Relaxed structures from a DFT study of these cases:
- atomic H on the Si-terminated tetragonal MoSi2(112) surface; 1.2 H atoms/nm²
- subsurface interstitial H under the Si-terminated tetragonal MoSi2(112) surface; 1.2 H atoms/nm²
- inward diffusion of H at the Si-terminated tetragonal MoSi2(112) surface; 1.2 H atoms/nm²
- outward diffusion of H at the Si-terminated tetragonal MoSi2(112) surface; 1.2 H atoms/nm²
- the transition state for diffusion of H into the Si-terminated tetragonal MoSi2(112) surface; 1.2 H atoms/nm²

They can include metastable forms, forms that only their symmetry keeps from distorting, and reference structures, such as a clean host or a free molecule. Many lattices were held, and may come from another functional. Learned potentials proposed many of the starting structures, and made any amorphous part.

A slab (1 H, 20 Mo and 48 Si atoms), relaxed in rev-vdW-DF2 with the first 20 atoms held:
69
Lattice="9.0932 0 0 -4.5466 9.0856 0 0 0 24" pbc="T T F"
Si 2.273 3.452 5.5
Si 6.82 3.452 5.5
Si -2.273 7.995 5.5
Si 2.273 7.995 5.5
Si 0 2.289 6.172
Si 4.546 2.289 6.172
Si 0 6.832 6.172
Si 4.546 6.832 6.172
Mo 2.273 1.168 6.82
Mo 6.82 1.168 6.82
Mo -2.273 5.711 6.82
Mo 2.273 5.711 6.82
Si 0 0.047 7.468
Si 4.546 0.047 7.468
Si 0 4.59 7.468
Si 4.546 4.59 7.468
Si 2.273 3.426 8.141
Si 6.82 3.426 8.141
Si -2.273 7.969 8.141
Si 2.273 7.969 8.141
Mo 0.001 2.295 8.8
Mo 4.547 2.291 8.787
Mo 0.001 6.836 8.793
Mo 4.547 6.837 8.794
Si 2.268 1.161 9.409
Si 6.826 1.161 9.409
Si -2.272 5.71 9.406
Si 2.273 5.71 9.405
Si 0.001 0.009 10.102
Si 0.001 4.552 10.097
Si 4.548 4.554 10.09
Si 0.001 9.073 10.088
Mo 2.279 3.426 10.752
Mo 6.815 3.427 10.752
Mo -2.275 7.971 10.753
Mo 2.276 7.971 10.752
Si 4.546 2.258 11.337
Si 0.001 2.294 11.431
Si 0.001 6.853 11.445
Si 4.547 6.855 11.426
Si 6.798 1.149 12.11
Si 2.298 1.15 12.112
Si -2.276 5.685 12.079
Si 2.279 5.686 12.078
Mo 0.001 0.018 12.727
Mo 0.001 4.551 12.71
Mo 4.548 4.561 12.695
Mo 0 9.069 12.722
H 4.557 2.816 13.068
Si 2.249 3.41 13.326
Si 6.849 3.409 13.327
Si -2.271 7.949 13.325
Si 2.272 7.949 13.325
Si -0.001 2.291 14.215
Si 0 6.802 14.169
Si 4.545 6.848 14.191
Mo -2.281 5.638 14.648
Mo 2.282 5.639 14.646
Mo 2.279 1.11 14.671
Mo 6.816 1.11 14.668
Si 4.545 2.25 14.724
Si 9.084 0.004 15.338
Si -0.006 4.569 15.309
Si 4.543 4.597 15.327
Si -0.008 8.981 15.334
Si 2.14 3.334 15.844
Si 6.892 3.335 15.847
Si -2.359 7.855 15.834
Si 2.282 7.856 15.835

A slab (1 H, 20 Mo and 48 Si atoms), relaxed in rev-vdW-DF2 with the first 20 atoms held:
69
Lattice="9.0932 0 0 -4.5466 9.0856 0 0 0 24" pbc="T T F"
Si 2.273 3.452 5.5
Si 6.82 3.452 5.5
Si -2.273 7.995 5.5
Si 2.273 7.995 5.5
Si 0 2.289 6.172
Si 4.546 2.289 6.172
Si 0 6.832 6.172
Si 4.546 6.832 6.172
Mo 2.273 1.168 6.82
Mo 6.82 1.168 6.82
Mo -2.273 5.711 6.82
Mo 2.273 5.711 6.82
Si 0 0.047 7.468
Si 4.546 0.047 7.468
Si 0 4.59 7.468
Si 4.546 4.59 7.468
Si 2.273 3.426 8.141
Si 6.82 3.426 8.141
Si -2.273 7.969 8.141
Si 2.273 7.969 8.141
Mo 0 2.297 8.802
Mo 4.546 2.297 8.798
Mo 0.001 6.834 8.8
Mo 4.547 6.835 8.804
Si 2.273 1.163 9.399
Si 6.82 1.163 9.401
Si -2.272 5.705 9.403
Si 2.273 5.705 9.405
Si 0 0.009 10.096
Si 4.547 0.005 10.094
Si 0 4.547 10.098
Si 4.547 4.55 10.094
Mo -2.276 7.964 10.747
Mo 2.284 3.428 10.76
Mo 6.808 3.427 10.762
Mo 2.275 7.964 10.751
Si 0.002 2.305 11.431
Si 4.548 2.298 11.417
Si 0.002 6.831 11.419
Si 4.547 6.848 11.427
Si 2.267 1.136 12.072
Si 6.827 1.137 12.075
Si -2.272 5.689 12.082
Si 2.274 5.689 12.09
Mo -0.001 0.022 12.712
Mo 4.55 0 12.7
Mo -0.001 4.553 12.72
Mo 4.543 4.557 12.787
Si 2.251 3.408 13.314
Si 6.851 3.408 13.319
Si -2.273 7.949 13.318
Si 2.272 7.947 13.325
Si 4.532 2.106 14.093
Si -0.017 2.288 14.206
Si 0.006 6.841 14.203
Si 4.546 6.868 14.174
H 4.426 3.776 14.434
Mo 2.279 1.107 14.635
Mo 6.811 1.114 14.641
Mo -2.266 5.689 14.63
Mo 2.265 5.677 14.652
Si 9.084 0 15.317
Si -0.061 4.593 15.335
Si -0.011 9.043 15.335
Si 4.558 4.893 15.675
Si 2.004 3.317 15.785
Si 6.577 3.349 15.788
Si -2.313 7.895 15.835
Si 2.245 7.898 15.844

A slab (1 H, 20 Mo and 48 Si atoms), relaxed in rev-vdW-DF2 with the first 20 atoms held:
69
Lattice="9.0932 0 0 -4.5466 9.0856 0 0 0 24" pbc="T T F"
Si 2.273 3.452 5.5
Si 6.82 3.452 5.5
Si -2.273 7.995 5.5
Si 2.273 7.995 5.5
Si 0 2.289 6.172
Si 4.546 2.289 6.172
Si 0 6.832 6.172
Si 4.546 6.832 6.172
Mo 2.273 1.168 6.82
Mo 6.82 1.168 6.82
Mo -2.273 5.711 6.82
Mo 2.273 5.711 6.82
Si 0 0.047 7.468
Si 4.546 0.047 7.468
Si 0 4.59 7.468
Si 4.546 4.59 7.468
Si 2.273 3.426 8.141
Si 6.82 3.426 8.141
Si -2.273 7.969 8.141
Si 2.273 7.969 8.141
Mo 0.002 2.292 8.794
Mo 4.547 2.294 8.795
Mo 0.002 6.835 8.798
Mo 4.547 6.837 8.8
Si 2.272 1.165 9.403
Si 6.821 1.167 9.405
Si -2.28 5.702 9.401
Si 2.277 5.704 9.404
Si -0.001 0.011 10.098
Si 4.543 0.02 10.086
Si 0.007 4.527 10.084
Si 4.548 4.549 10.1
Mo 2.276 7.971 10.748
Mo 2.275 3.426 10.75
Mo 6.822 3.425 10.752
Mo -2.273 7.969 10.751
Si 0.004 2.307 11.443
Si 4.551 2.307 11.438
Si -0.093 6.77 11.363
Si 4.55 6.846 11.438
Si 2.28 1.146 12.082
Si 6.832 1.155 12.088
Si -2.296 5.676 12.1
Si 2.29 5.669 12.083
H 1.158 7.771 12.259
Mo 0.006 0.015 12.711
Mo 4.543 0.023 12.711
Mo 0 4.564 12.712
Mo 4.55 4.555 12.721
Si 2.271 3.407 13.326
Si 6.827 3.402 13.329
Si -2.262 7.945 13.325
Si 2.431 7.948 13.476
Si 0.003 2.292 14.22
Si 4.547 2.296 14.215
Si -0.011 6.833 14.264
Si 4.573 6.821 14.255
Mo 2.28 1.109 14.643
Mo 6.822 1.111 14.648
Mo 2.279 5.666 14.645
Mo -2.264 5.651 14.651
Si 4.514 0.023 15.312
Si 9.058 0.018 15.333
Si -0.001 4.535 15.318
Si 4.54 4.535 15.326
Si 2.24 3.335 15.825
Si 6.79 3.335 15.835
Si -2.454 7.875 15.827
Si 2.025 7.863 15.942
